Relaxed structures: amorphous Si64Al22B14 oxynitride with 5% N

A learned potential made each cell by melting and quenching, and DFT then relaxed it at 0 K.

A cell of the glass, with its volume free (Al8B5N3O61Si23), relaxed in r2SCAN+rVV10:
100
Lattice="11.3093 0 0 0 11.3093 0 0 0 11.3093" pbc="T T T"
O 10.596 2.771 0.107
Si 6.229 11.002 0.219
O 7.233 9.741 0.253
O 3.373 1.529 0.462
B 2.602 2.587 0.628
N 4.571 10.546 0.552
O 4.72 5.837 0.886
Si 7.655 8.318 0.957
Si 4.835 7.465 1.126
O 6.675 0.856 1.268
Si 3.467 4.944 1.265
O 1.503 2.645 1.359
O 2.102 5.775 1.423
Si 3.643 0.286 1.513
Si 11.25 3.05 1.551
O 6.28 7.866 1.743
O 8.957 8.432 1.846
O 2.227 11.111 2.144
O 11.25 4.552 2.161
O 3.777 7.955 2.219
O 3.729 3.9 2.453
Si 0.932 5.786 2.562
O 4.566 0.825 2.722
O 10.606 2.079 2.656
O 0.186 7.139 2.743
Si 6.205 0.932 2.808
Al 10.273 8.387 2.978
O 11.24 9.876 2.956
Si 1.334 10.442 3.339
O 6.559 2.29 3.58
O 6.906 11.041 3.593
B 10.038 2.394 3.868
O 8.967 3.238 3.901
O 1.866 5.338 3.949
Al 3.805 8.394 3.852
Al 2.916 3.751 3.957
O 2.385 9.432 4.115
O 1.726 2.654 4.355
O 9.603 8.076 4.541
Si 7.505 3.145 4.58
O 1.405 0.162 4.687
O 4.763 9.624 4.669
O 6.664 4.459 4.893
O 3.765 7.037 4.871
Al 6.386 10.19 4.945
O 10.599 1.859 4.994
O 4.05 0.942 5.244
Si 0.883 1.642 5.244
Al 3.244 10.65 5.217
Si 2.745 5.933 5.31
O 3.722 4.512 5.386
O 7.707 9.424 5.837
Si 8.883 8.2 5.923
O 7.807 2.387 6.029
Al 5.424 4.517 6.088
O 7.996 6.926 6.404
Si 4.955 1.075 6.535
O 1.825 6.18 6.528
O 6.072 11.154 6.509
O 1.153 1.776 6.83
O 3.039 10.337 6.88
N 5.589 2.713 6.974
O 9.867 8.677 7.129
B 7.071 2.406 7.16
O 5.689 5.809 7.166
Al 7.048 9.874 7.486
Si 6.845 6.846 7.59
O 0.326 4.155 7.706
O 6.346 8.369 7.892
N 4.152 1.158 8.042
Al 1.07 5.709 8.018
Si 0.669 2.663 8.127
B 4.657 2.478 8.195
Si 3.216 11.035 8.3
O 7.509 2.06 8.383
O 8.125 10.794 8.415
O 0.024 6.94 8.543
Si 10.441 8.245 8.601
O 10.782 1.893 8.896
O 7.574 6.312 8.949
O 1.8 0.024 9
O 4.363 3.513 9.008
O 2.382 5.376 9.182
O 4.059 10.013 9.243
Si 7.764 0.745 9.321
O 1.885 2.746 9.261
O 11.274 9.469 9.276
Si 2.904 3.953 9.573
O 9.161 8.019 9.565
B 8.165 7.14 9.867
O 6.361 0.418 10.082
Si 0.947 10.454 10.063
O 8.884 1.061 10.431
Si 10.435 1.481 10.421
Si 3.728 9.526 10.749
O 0.086 0.249 10.91
O 4.376 8.064 10.987
O 2.096 9.666 10.951
O 7.707 7.14 11.145
O 3.087 3.836 11.291

A cell of the glass, with its volume free (Al8B5N3O61Si23), relaxed in r2SCAN+rVV10:
100
Lattice="11.2674 0 0 0 11.2674 0 0 0 11.2674" pbc="T T T"
O 5.885 2.93 0.073
O 0.876 5.416 0.124
O 10.452 7.497 0.104
Si 6.814 4.244 0.293
O 1.265 11.146 0.532
O 6.089 0.603 0.574
O 8.299 3.61 0.668
O 4.463 9.353 0.849
O 2.895 1.93 0.946
O 3.028 7.025 1.004
O 10.11 9.733 1.223
O 6.233 5.183 1.471
Al 0.67 9.997 1.594
Si 0.858 5.062 1.729
B 2.023 7.383 1.843
O 8.622 0.271 2.024
O 1.64 8.694 2.014
B 9.703 10.828 2.035
O 10.601 4.73 2.088
Al 6.893 0.492 2.25
Si 3.065 2.87 2.243
O 1.755 3.812 2.219
B 4.106 9.553 2.221
N 4.505 3.73 2.388
B 5.228 4.967 2.37
O 1.318 6.408 2.514
O 3.533 10.735 2.591
O 10.899 11.041 2.803
O 6.376 10.288 2.924
O 4.478 8.619 3.135
O 6.335 1.785 3.224
O 5.128 5.811 3.441
Al 9.716 4.693 3.509
O 7.011 7.806 3.49
N 3.505 1.898 3.664
Si 5.085 2.691 3.653
Si 5.961 8.989 3.747
Si 3.187 0.265 4.007
O 8.931 6.076 3.999
O 1.627 11.168 4.305
Si 0.047 10.973 4.439
O 9.854 3.323 4.465
Si 7.827 7.025 4.655
O 5.581 3.661 4.879
O 10.82 9.501 4.857
Si 5.428 5.299 4.953
O 10.619 0.907 5.218
O 3.992 11.04 5.319
O 5.819 9.232 5.355
O 6.77 6.068 5.466
O 8.509 8.252 5.472
Si 10.416 2.457 5.67
O 4.168 5.645 5.889
Si 9.907 8.798 6.053
O 0.6 3.025 6.17
Si 4.855 10.096 6.324
O 10.545 7.457 6.664
O 9.28 2.45 6.844
O 0.88 5.557 6.909
O 9.836 9.954 7.13
Si 1.229 4.032 7.29
O 3.981 9.113 7.255
O 5.699 11.079 7.318
Si 3.924 5.264 7.449
O 2.838 4.025 7.495
O 1.557 8.228 7.509
Si 0.505 6.99 7.569
O 5.298 4.964 8.191
O 3.356 6.599 8.174
Si 3.033 8.193 8.199
Si 8.953 1.859 8.301
N 8.121 0.411 8.513
O 7.19 7.427 8.593
Al 9.691 10.699 8.624
Si 6.488 0.085 8.692
O 0.463 3.563 8.655
O 10.49 1.179 8.774
Al 6.227 6.08 9.139
O 0.233 6.717 9.132
O 8.613 3.024 9.341
O 5.884 1.333 9.578
Si 0.233 2.274 9.596
O 3.099 8.621 9.745
O 6.116 10.055 9.733
O 1.615 1.596 9.912
O 10.104 9.714 9.935
Al 6.805 8.367 9.965
O 7.048 5.073 10.254
O 9.763 5.182 10.327
O 5.428 7.297 10.414
O 3.618 0.139 10.485
Si 10.988 6.191 10.55
Si 9.316 3.687 10.668
B 5.977 1.683 10.896
O 10.637 2.735 10.893
Al 5.008 10.648 11.043
Si 2.361 0.843 11.146
Al 3.924 7.877 11.088
Si 9.569 8.833 11.147
O 7.994 8.674 11.195

A cell of the glass, with its volume free (Al8B5N3O61Si23), relaxed in r2SCAN+rVV10:
100
Lattice="10.9915 0 0 0 10.9915 0 0 0 10.9915" pbc="T T T"
Si 9.061 2.201 0.234
Si 2.881 5.72 0.193
B 6.861 8.143 0.247
O 6.915 5.244 0.286
Si 3.21 0.491 0.498
O 10.653 6.849 0.574
O 3.049 7.285 0.686
O 10.141 9.774 0.672
O 2.26 1.851 0.803
O 2.732 9.942 0.763
Si 8.663 10.371 0.777
O 2.584 4.682 1.344
O 7.042 7.54 1.429
O 4.449 0.655 1.53
Si 7.172 5.905 1.731
O 9.034 2.288 1.841
Si 10.122 6.767 2.092
Al 2.489 3.178 2.163
N 8.773 5.728 2.247
O 7.993 10.748 2.174
O 6.455 2.31 2.517
Si 5.026 1.546 2.7
O 9.877 8.24 2.726
O 6.102 5.325 2.773
Al 8.016 1.382 2.912
O 4.156 2.946 2.893
N 10.851 5.81 3.347
B 9.47 5.252 3.434
O 1.43 3.094 3.499
Al 5.779 3.812 3.484
O 5.972 9.104 3.751
O 5.171 0.674 4.019
O 1.753 7.722 4.009
O 3.436 9.792 4.108
Si 9.607 8.606 4.289
O 8.837 4.656 4.462
Si 4.971 10.143 4.5
O 7.998 1.489 4.636
Si 0.669 6.639 4.63
B 6.719 8.296 4.581
O 8.064 8.405 4.631
O 10.099 10.12 4.572
O 0.793 1.112 5.019
Si 1.074 2.71 5.021
Si 2.502 8.796 4.971
O 6.107 3.32 5.076
O 10.477 7.613 5.251
O 6.124 7.411 5.427
O 10.752 3.436 5.643
Si 0.224 10.734 5.572
O 1.441 5.781 5.739
Si 7.191 2.336 5.781
O 4.311 5.624 5.764
O 1.428 9.681 5.799
Si 9.382 4.211 5.942
O 3.478 8.058 6.021
O 5.369 10.049 6.047
N 2.349 3.105 6.078
Al 2.842 4.865 6.183
Si 4.763 7.084 6.223
O 8.284 3.253 6.596
O 6.549 1.413 6.936
O 9.511 5.537 6.872
O 10.52 0.003 7.028
Al 6.48 10.728 7.146
O 8.219 10.257 7.436
Si 2.718 2.755 7.66
B 9.56 10.41 7.737
O 5.071 7.237 7.835
O 3.816 1.573 7.936
O 3.594 4.24 7.933
Si 9.191 6.3 8.255
O 8.167 7.536 8.275
O 6.176 9.595 8.586
O 10.602 6.894 8.845
O 1.671 2.735 8.863
O 6.217 4.482 8.892
Al 7.989 9.124 8.915
Si 5.182 8.33 9.003
O 9.787 9.756 8.957
Si 4.659 4.258 9.212
B 4.137 1.602 9.269
O 8.722 5.205 9.34
O 3.712 8.75 9.532
O 4.536 2.767 9.88
O 1.113 0.262 10.035
O 3.911 0.507 10.033
Si 7.448 4.47 9.974
O 1.626 5.814 10.13
Si 0.457 6.899 10.179
O 1.18 8.452 10.217
Al 0.063 9.957 10.224
Al 1.018 1.956 10.257
O 4.162 5.345 10.283
O 5.95 7.741 10.318
O 7.89 3.011 10.443
O 10.516 2.624 10.71
O 8.642 0.66 10.758
Si 2.76 8.629 10.828
O 7.721 9.216 10.821

A cell of the glass, with its volume free (Al8B5N3O61Si23), relaxed in r2SCAN+rVV10:
100
Lattice="11.2332 0 0 0 11.2332 0 0 0 11.2332" pbc="T T T"
O 9.215 9.944 0.148
O 3.942 7.981 0.177
N 7.724 2.739 0.35
Si 1.49 1.73 0.396
B 6.767 1.867 0.436
N 5.729 0.977 0.487
O 0.251 0.735 0.552
O 0.582 9.18 0.594
O 2.967 1.321 0.783
Si 7.07 6.308 1.024
O 7.882 7.7 1.048
O 1.248 3.164 1.08
Si 0.202 4.355 1.296
Si 8.767 9.014 1.381
O 9.989 3.723 1.483
Si 8.387 3.576 1.622
O 5.593 6.522 1.639
Si 4.172 7.282 1.606
Al 4.413 1.444 1.72
B 0.193 8.533 1.715
O 7.823 5.117 1.789
O 2.99 6.253 2.02
O 10.111 8.472 2.14
O 5.278 2.852 2.33
O 7.917 9.931 2.402
O 1.1 7.916 2.539
O 0.615 5.254 2.564
Si 1.631 6.456 2.9
O 4.254 8.371 2.874
N 8.027 2.779 3.131
O 4.086 0.559 3.19
Si 6.337 2.922 3.518
Al 7.267 9.737 3.903
O 6.238 4.36 4.214
Si 4.862 7.822 4.258
Si 9.046 2.398 4.44
O 4.563 6.272 4.373
O 6.461 8.193 4.423
O 10.601 2.745 4.494
O 1.838 6.399 4.518
Si 4.852 0.614 4.569
O 8.934 0.758 4.718
O 5.899 1.849 4.686
O 5.834 10.53 4.663
Si 5.332 5.147 5.214
O 1.372 1.054 5.595
O 7.948 9.801 5.588
Al 0.536 2.586 5.763
O 8.402 3.094 5.79
O 4.439 8.451 5.752
O 3.934 0.483 5.903
Si 1.398 5.791 5.942
O 1.163 4.218 5.984
O 4.198 4.318 6.046
Al 6.132 9.261 5.965
Si 8.585 11.227 6.083
O 6.321 5.819 6.324
Si 2.424 0.129 6.389
O 0.213 6.72 6.562
O 2.26 9.758 6.611
O 7.584 0.925 6.982
O 2.699 6.227 6.996
O 9.871 10.872 7.01
Al 3.248 8.39 7.103
Si 7.79 2.539 7.172
Si 3.61 4.85 7.485
O 11.093 2.204 7.587
O 6.514 3.433 7.589
O 6.161 9.402 7.613
Si 6.357 5.055 7.763
B 11.172 7.276 7.782
O 10.797 8.582 7.834
O 2.23 0.761 7.935
O 2.824 3.694 8.232
O 8.905 2.816 8.335
B 10.222 3.085 8.303
Si 9.962 9.86 8.274
O 4.876 5.343 8.389
O 7.651 5.644 8.503
Al 0.628 0.984 8.682
O 3.696 8.275 8.746
O 8.514 9.417 8.804
Al 3.02 2.121 8.905
O 0.109 6.604 8.948
O 10.797 4.073 9.001
Si 6.908 9.641 9.007
O 4.554 1.584 9.337
O 10.912 10.806 9.317
O 6.633 11.153 9.483
B 7.898 5.77 9.84
O 1.519 1.908 9.937
Si 10.697 5.449 9.859
O 6.114 8.607 9.996
Si 4.462 8.765 10.086
Si 5.242 0.415 10.198
O 9.187 5.821 10.275
O 4.223 10.367 10.277
O 6.863 5.88 10.695
O 0.299 5.314 11.212
Al 10.852 10.48 11.21

A cell of the glass, with its volume free (Al7B5N4O58Si23), relaxed in r2SCAN+rVV10:
97
Lattice="10.9419 0 0 0 10.9419 0 0 0 10.9419" pbc="T T T"
Si 3.806 8.224 0.244
B 8.641 2.286 0.393
Si 3.583 0.665 0.526
N 5.302 1.029 0.465
O 6.676 9.539 0.573
N 3.884 9.906 0.707
Al 5.487 4.246 0.752
Al 9.965 7.086 1.098
Si 8.291 9.546 1.052
O 7.122 4.348 1.181
O 8.587 8.049 1.346
Si 5.453 10.405 1.277
O 0.447 8.108 1.437
O 8.947 1.955 1.657
O 4.005 7.394 1.651
O 2.961 1.415 1.811
O 9.475 5.582 1.752
O 4.437 3.618 1.921
Si 8.079 4.985 2.327
O 8.173 10.556 2.27
Si 3.556 2.599 2.781
B 3.231 7.604 2.776
O 5.539 10.219 2.846
Si 9.435 2.519 3.086
O 7.126 6.085 3.055
O 2.221 6.717 3.075
O 0.068 2.9 3.151
O 2.348 3.435 3.448
O 8.505 3.807 3.411
B 1.038 3.743 3.58
O 3.449 8.672 3.592
Si 8.778 10.623 3.761
O 9.836 9.424 3.911
O 9.261 1.214 4.04
O 4.369 1.844 3.964
Si 4.885 9.316 4.038
O 0.722 4.928 4.221
Si 1.451 6.344 4.43
O 5.828 8.059 4.35
Si 6.829 6.781 4.481
O 7.523 10.374 4.806
O 8.224 7.291 5.092
O 0.213 7.261 5.2
Al 9.634 8.261 5.214
O 4.567 10.377 5.209
Si 4.151 1.013 5.346
O 6.045 5.652 5.375
O 2.418 6.673 5.724
O 2.624 1.132 5.819
O 5.188 1.622 6.431
O 9.455 9.767 6.378
Si 7.843 10.286 6.386
O 10.661 1.114 6.569
Si 1.213 7.268 6.689
Al 1.435 1.731 6.879
O 6.91 3.635 6.865
Si 6.206 5.122 6.901
N 7.793 0.98 7.013
O 0.998 8.809 7.113
O 7.113 9.011 7.076
O 1.556 3.394 7.229
Si 6.46 2.122 7.263
Al 0.019 10.251 7.27
O 9.398 7.54 7.495
Si 9.35 1.375 7.551
O 7.027 6.316 7.593
O 4.823 4.939 7.721
N 0.868 6.111 7.84
Si 7.81 7.689 7.833
O 1.337 0.362 8.138
O 9.457 2.775 8.251
Si 1.528 4.587 8.328
O 9.67 0.019 8.597
Al 10.24 6.559 8.68
O 6.015 2.181 8.844
B 4.303 4.782 8.992
O 2.94 4.732 9.091
O 9.177 5.271 9.059
O 6.244 10.607 9.236
Si 9.828 3.874 9.406
O 7.688 8.065 9.387
O 0.497 4.04 9.49
Si 1.286 0.284 9.761
Al 6.302 8.97 9.788
B 9.822 0.078 10.016
Si 6.33 1.079 9.995
O 5.056 4.66 10.116
O 4.933 7.978 10.087
O 1.04 9.673 10.119
O 2.63 1.009 10.22
O 10.646 7.297 10.251
O 10.854 0.922 10.395
O 7.826 1.456 10.566
O 2.415 7.651 10.581
O 9.3 3.317 10.792
O 9.201 10.141 10.799
Si 0.947 8.225 10.861

A cell of the glass, with its volume free (Al8B5N3O61Si23), relaxed in r2SCAN+rVV10:
100
Lattice="11.3921 0 0 0 11.3921 0 0 0 11.3921" pbc="T T T"
Si 0.784 5.453 0.043
O 6.756 1.959 0.07
O 2.153 9.435 0.057
B 7.007 0.642 0.244
Si 10.889 0.823 0.356
O 6.384 8.581 0.35
O 4.864 4.22 0.509
O 7.39 4.62 0.474
O 3.876 7.497 0.457
Si 2.298 7.917 0.538
O 10.768 4.994 0.817
Al 3.168 3.754 1.017
O 1.912 5.066 1.231
Si 5.271 7.856 1.26
O 0.746 1.149 1.396
Si 6.091 4.908 1.404
O 7.35 0.172 1.518
O 9.906 0.685 1.914
N 5.978 6.444 1.969
O 1.778 7.617 2.047
O 3.631 2.888 2.412
Si 8.357 0.787 2.572
Al 10.482 4.72 2.631
Si 11.247 1.539 2.702
Si 1.727 6.13 2.7
O 8.233 2.364 2.767
O 6.179 3.863 2.757
O 5.074 8.514 2.76
O 10.995 3.082 2.877
O 8.788 4.873 3.024
O 0.284 5.796 3.252
Si 7.775 3.726 3.45
O 3.042 5.687 3.402
Si 4.741 2.948 3.549
Si 5.987 7.333 3.528
O 5.37 1.5 3.882
O 8.313 0.116 4.025
O 0.023 0.738 4.036
O 7.346 7.978 4.1
B 4.972 0.373 4.601
O 3.674 0.026 4.717
O 5.377 6.422 4.668
O 4.405 3.788 4.828
Al 3.958 5.473 4.857
O 7.42 3.637 4.978
O 1.633 10.346 5.04
O 5.958 11.027 5.173
Si 7.492 0.076 5.433
Si 0.463 11.389 5.398
B 2.915 10.552 5.485
Al 7.695 8.308 5.745
O 10.594 10.581 5.961
O 3.017 6.003 6.167
O 8.071 10.169 6.225
O 1.05 1.17 6.342
O 7.594 1.42 6.303
O 9.326 8.133 6.347
Si 7.569 3.044 6.486
O 3.307 9.98 6.644
O 6.304 8.183 6.781
Si 9.6 9.647 6.837
O 8.897 3.597 7.15
O 6.226 3.574 7.278
O 0.476 3.393 7.707
Si 3.232 6.273 7.707
Si 0.874 1.821 7.821
O 7.471 5.844 7.852
O 10.697 5.69 7.994
B 6.157 8.636 7.977
Si 2.601 9.399 8.015
Si 6.162 4.966 8.134
Al 9.057 5.056 8.113
O 3.005 7.821 8.111
O 4.716 5.688 8.178
O 1.06 9.769 8.295
Si 0.582 4.836 8.397
O 9.734 9.919 8.386
O 2.063 5.441 8.492
O 11.213 0.965 8.634
O 2.313 1.853 8.563
Al 11.132 10.674 9.092
N 6.013 9.083 9.161
O 3.416 10.151 9.178
O 6.41 4.388 9.748
O 4.535 2.13 9.8
N 8.883 4.592 9.908
Si 2.966 1.921 10.025
O 0.371 4.56 10.108
B 7.655 4.601 10.497
Si 6.052 9.759 10.642
Al 5.659 3.013 10.675
Si 3.197 10.474 10.722
O 6.995 11.09 10.657
Al 10.19 3.86 10.841
O 2.603 0.565 10.855
O 10.933 10.923 10.86
O 2.451 3.114 11.001
O 1.288 6.928 11.031
O 10.299 2.201 11.193
O 4.664 10.332 11.364
